Relaxed crystal structures

Ni2In3 (P-3m1), relaxed in PBE:
{"group": "P-3m1", "cell": {"a": 4.442, "c": 5.346}, "sites": [["Ni", "2d", "1/3", "2/3", 0.1408], ["In", "1a", 0, 0, 0], ["In", "2d", "1/3", "2/3", 0.6456]]}

Na2BaPt2 (P-3m1), relaxed in PBE:
{"group": "P-3m1", "cell": {"a": 5.112, "c": 6.043}, "sites": [["Pt", "2d", "1/3", "2/3", 0.1568], ["Ba", "1a", 0, 0, 0], ["Na", "2d", "1/3", "2/3", 0.6448]]}

BaCa2Bi2 (P-3m1), relaxed in PBE:
{"group": "P-3m1", "cell": {"a": 5.293, "c": 8.503}, "sites": [["Bi", "2d", "1/3", "2/3", 0.2472], ["Ba", "1a", 0, 0, 0], ["Ca", "2d", "1/3", "2/3", 0.6366]]}

SrCa2Bi2 (P-3m1), relaxed in PBE:
{"group": "P-3m1", "cell": {"a": 5.249, "c": 8.103}, "sites": [["Bi", "2d", "1/3", "2/3", 0.2346], ["Sr", "1a", 0, 0, 0], ["Ca", "2d", "1/3", "2/3", 0.6459]]}

BaSr2Bi2 (P-3m1), relaxed in PBE:
{"group": "P-3m1", "cell": {"a": 5.559, "c": 8.445}, "sites": [["Bi", "2d", "1/3", "2/3", 0.2324], ["Ba", "1a", 0, 0, 0], ["Sr", "2d", "1/3", "2/3", 0.6495]]}

Ba2PtAu2 (P-3m1), relaxed in PBE:
{"group": "P-3m1", "cell": {"a": 5.259, "c": 7.068}, "sites": [["Ba", "2d", "1/3", "2/3", 0.1907], ["Pt", "1a", 0, 0, 0], ["Au", "2d", "1/3", "2/3", 0.6651]]}
